Relaxed surfaces of AgGaZnTe3 (C2221)

Miller indices refer to the conventional cell with roughly a = 18.2 Å, b = 6.2 Å, c = 6.2 Å. A slab's termination, or an adsorbate's site, needn't be the most stable one. Unless it was free, the lattice is the bulk crystal's, which may come from another functional.

A (310) slab (6 Ag, 6 Ga, 18 Te and 6 Zn atoms), relaxed in r2SCAN+rVV10:
36
Lattice="6.1859 0 0 0 13.0895 0 0 0 25.4059" pbc="T T F"
Te 4.554 0.804 6.643
Te 4.771 9.207 7.14
Te 4.633 4.976 7.272
Ga 3.481 2.727 7.833
Ag 3.611 11.619 7.781
Zn 3.441 7.186 8.027
Ag 5.74 0.542 9.108
Zn 0.004 4.85 9.406
Ga 6.081 9.342 9.366
Te 1.418 11.497 9.43
Te 1.509 2.672 9.506
Te 1.349 7.109 9.514
Te 4.471 0.502 11.582
Te 4.67 4.736 11.602
Ag 3.122 7.001 11.623
Te 4.586 9.327 11.552
Ga 2.969 11.42 11.571
Zn 2.981 2.686 11.733
Zn 6.074 0.395 13.673
Te 1.378 2.579 13.824
Ga 6.062 4.751 13.835
Ag 0.029 9.17 13.783
Te 1.577 11.435 13.804
Te 1.493 6.844 13.854
Te 4.602 0.409 15.9
Te 4.441 9.062 15.892
Te 4.511 4.674 15.976
Ga 2.988 6.829 16.04
Zn 3.097 11.321 16
Ag 2.647 2.539 16.298
Zn 0.348 8.984 17.379
Ga 0.388 0.354 17.573
Ag 0.518 4.551 17.625
Te 1.54 11.194 18.134
Te 1.678 6.963 18.266
Te 1.461 2.278 18.763

A (310) slab (6 Ag, 6 Ga, 18 Te and 6 Zn atoms), relaxed in r2SCAN+rVV10:
36
Lattice="6.1859 0 0 0 13.0895 0 0 0 25.4323" pbc="T T F"
Te 1.228 7.06 6.844
Te 1.8 2.847 7.034
Te 1.652 11.286 7.238
Ag 0.472 0.626 7.828
Zn 0.392 4.803 7.855
Ga 0.31 9.18 7.906
Ag 2.827 6.917 9.08
Zn 2.905 2.656 9.359
Ga 3.075 11.437 9.447
Te 4.514 0.518 9.512
Te 4.587 4.778 9.514
Te 4.465 9.172 9.477
Zn 6.114 0.397 11.619
Te 1.388 2.598 11.565
Te 1.5 6.859 11.573
Te 1.564 11.386 11.61
Ga 6.075 4.773 11.687
Ag 6.15 9.14 11.683
Ag 3.057 2.508 13.749
Ga 2.982 6.874 13.745
Te 4.657 0.262 13.822
Zn 3.021 11.25 13.813
Te 4.593 4.788 13.86
Te 4.481 9.049 13.867
Te 1.494 6.869 15.919
Te 1.421 11.13 15.92
Ga 6.168 0.21 15.985
Te 1.372 2.475 15.955
Zn 5.998 8.991 16.074
Ag 5.92 4.73 16.352
Ga 3.403 2.467 17.526
Zn 3.485 6.844 17.577
Ag 3.565 11.022 17.604
Te 4.745 0.361 18.194
Te 4.893 8.8 18.399
Te 4.321 4.587 18.588

A (011) slab (10 Ag, 10 Ga, 30 Te and 10 Zn atoms), relaxed in r2SCAN+rVV10:
60
Lattice="8.8169 0 0 0 18.1682 0 0 0 23.415" pbc="T T F"
Te 2.283 9.002 6.641
Te 6.483 14.954 6.7
Te 1.97 3.172 7.147
Te 6.626 3.068 7.272
Te 6.473 9.25 7.309
Te 2.128 15.132 7.374
Ga 4.252 8.003 7.831
Ag 4.238 1.934 7.917
Ag 0.085 8.046 7.871
Zn 4.468 13.951 7.898
Zn 8.555 14.028 7.86
Ga 8.771 1.874 7.984
Ag 2.104 10.185 9.114
Ag 6.45 16.146 9.166
Zn 2.098 4.437 9.448
Te 4.287 5.957 9.412
Zn 6.518 4.47 9.482
Te 8.745 12.02 9.489
Te 8.651 17.958 9.497
Te 8.731 5.948 9.596
Ga 6.543 10.59 9.555
Te 4.305 11.992 9.585
Ga 2.094 16.567 9.565
Te 4.304 17.979 9.581
Ga 4.271 1.377 11.707
Ag 8.68 1.488 11.707
Te 2.178 3.005 11.701
Te 6.365 3.005 11.714
Ag 4.271 7.502 11.707
Ga 8.68 7.489 11.707
Te 1.989 9.054 11.691
Te 6.554 9.054 11.724
Zn 8.68 13.443 11.707
Zn 4.271 13.544 11.707
Te 2.029 14.985 11.709
Te 6.514 14.985 11.706
Te 8.628 5.948 13.819
Te 4.238 11.992 13.83
Te 4.238 17.979 13.834
Zn 2.025 4.47 13.933
Ga 1.999 10.59 13.86
Te 8.615 12.02 13.926
Ga 6.448 16.567 13.85
Te 8.708 17.958 13.918
Zn 6.445 4.437 13.967
Te 4.256 5.957 14.003
Ag 2.093 16.146 14.249
Ag 6.439 10.185 14.301
Ga 8.589 1.874 15.431
Ag 4.305 1.934 15.498
Ag 8.458 8.046 15.544
Zn 4.074 13.951 15.517
Ga 4.29 8.003 15.584
Zn 8.805 14.028 15.555
Te 6.414 15.132 16.041
Te 1.917 3.068 16.143
Te 2.07 9.25 16.106
Te 6.573 3.172 16.268
Te 2.06 14.954 16.715
Te 6.26 9.002 16.774

A (100) slab (4 Ag, 4 Ga, 12 Te and 4 Zn atoms), relaxed in r2SCAN+rVV10:
24
Lattice="6.1859 0 0 0 6.2828 0 0 0 32.4417" pbc="T T F"
Te 4.961 1.611 8.502
Te 1.225 4.671 8.502
Zn 3.093 0 8.675
Ag 3.093 3.141 9.914
Ga 0 0 10.208
Te 1.593 1.518 11.663
Te 4.593 4.765 11.663
Ga 3.093 0 13.196
Ag 0 3.141 13.228
Te 4.561 1.527 14.754
Te 1.625 4.756 14.754
Zn 0 0 16.184
Zn 3.093 3.141 16.258
Te 1.468 1.614 17.687
Te 4.718 4.668 17.687
Ag 3.093 0 19.213
Ga 0 3.141 19.245
Te 4.686 1.623 20.779
Te 1.5 4.66 20.779
Ga 3.093 3.141 22.234
Ag 0 0 22.528
Zn 0 3.141 23.767
Te 1.868 1.53 23.94
Te 4.318 4.753 23.94

A (301) slab (10 Ag, 10 Ga, 30 Te and 10 Zn atoms), relaxed in r2SCAN+rVV10 with the first 12 atoms held:
60
Lattice="6.2828 0 0 0 25.9705 0 0 0 23.2677" pbc="T T F"
Te 4.671 20.869 11.527
Te 4.779 3.59 11.634
Ag 3.141 5.806 11.582
Zn 3.141 10.127 11.589
Ga 3.141 14.419 11.626
Te 4.645 16.576 11.634
Ga 3.141 18.732 11.642
Te 4.753 25.125 11.601
Ag 3.141 1.375 11.686
Te 4.753 8.026 11.666
Te 4.671 12.282 11.74
Zn 3.141 23.024 11.679
Te 4.603 12.177 6.916
Te 4.661 16.406 6.9
Te 5.047 20.57 7.082
Te 5.026 25.099 7.106
Te 4.869 3.713 7.229
Te 4.807 7.958 7.274
Ag 3.649 1.33 7.822
Ga 3.523 10.061 7.93
Ga 3.543 14.36 7.851
Zn 3.689 18.622 7.949
Ag 3.727 22.826 7.862
Zn 3.565 5.747 8.016
Ag 6.011 12.233 9.335
Ag 6.117 16.627 9.26
Zn 0.006 20.965 9.301
Ga 6.23 25.169 9.331
Ga 6.228 3.469 9.425
Te 1.448 5.699 9.425
Te 1.49 1.36 9.459
Zn 6.265 7.852 9.537
Te 1.518 10.057 9.488
Te 1.576 14.374 9.487
Te 1.603 18.767 9.516
Te 1.575 23.062 9.548
Te 1.575 10.09 13.719
Zn 6.265 25.299 13.731
Te 1.448 1.482 13.843
Ga 6.228 3.712 13.842
Te 1.49 5.82 13.809
Te 1.603 14.385 13.751
Te 1.576 18.777 13.781
Te 1.518 23.094 13.78
Ga 6.23 7.983 13.936
Ag 6.011 20.919 13.933
Zn 0.006 12.186 13.967
Ag 6.117 16.525 14.008
Zn 3.565 1.434 15.252
Zn 3.689 14.53 15.318
Ga 3.523 23.091 15.337
Ag 3.649 5.851 15.445
Ag 3.727 10.325 15.405
Ga 3.543 18.791 15.417
Te 4.869 3.467 16.039
Te 4.807 25.194 15.993
Te 5.026 8.053 16.162
Te 5.047 12.582 16.186
Te 4.661 16.745 16.368
Te 4.603 20.974 16.352

A (010) slab (8 Ag, 8 Ga, 24 Te and 8 Zn atoms), relaxed in r2SCAN+rVV10:
48
Lattice="6.1859 0 0 0 18.1682 0 0 0 30.1069" pbc="T T F"
Ag 6.17 1.603 8.441
Te 4.774 15.137 8.686
Te 1.814 17.939 8.736
Te 4.275 3.345 8.836
Ga 6.132 16.712 10.182
Ga 3.094 1.481 10.285
Zn 3.363 14.445 10.63
Zn 5.776 4.067 10.834
Ag 0.091 10.668 11.401
Te 4.731 0.089 11.822
Te 1.68 3.035 11.935
Te 4.644 6.168 11.856
Te 1.83 8.806 11.922
Te 1.271 15.145 11.915
Te 4.337 12.301 11.98
Ag 3.139 16.588 13.281
Zn 3.127 4.708 13.449
Ga 0.031 7.533 13.449
Ga 3.068 10.522 13.511
Zn 6.138 13.498 13.55
Ag 0.064 1.565 13.625
Te 1.433 5.966 15.03
Te 4.771 9.145 14.974
Te 1.605 12.103 15.042
Te 4.526 3.118 15.077
Te 4.698 15.15 15.065
Te 1.678 18.107 15.133
Ag 3.156 7.519 16.482
Zn 3.045 13.754 16.557
Ga 6.16 16.73 16.595
Ga 3.124 1.551 16.658
Zn 0.034 4.376 16.657
Ag 0.046 10.664 16.826
Te 1.244 14.951 18.127
Te 4.923 0.278 18.185
Te 4.773 6.049 18.171
Te 4.364 12.107 18.191
Te 1.551 2.916 18.251
Te 1.638 8.995 18.285
Ag 3.184 16.584 18.706
Zn 2.683 5.017 19.273
Zn 0.27 12.807 19.477
Ga 0.001 7.603 19.822
Ga 3.039 10.54 19.925
Te 1.182 5.739 21.271
Te 4.907 9.313 21.371
Te 1.681 12.115 21.421
Ag 3.077 7.481 21.666
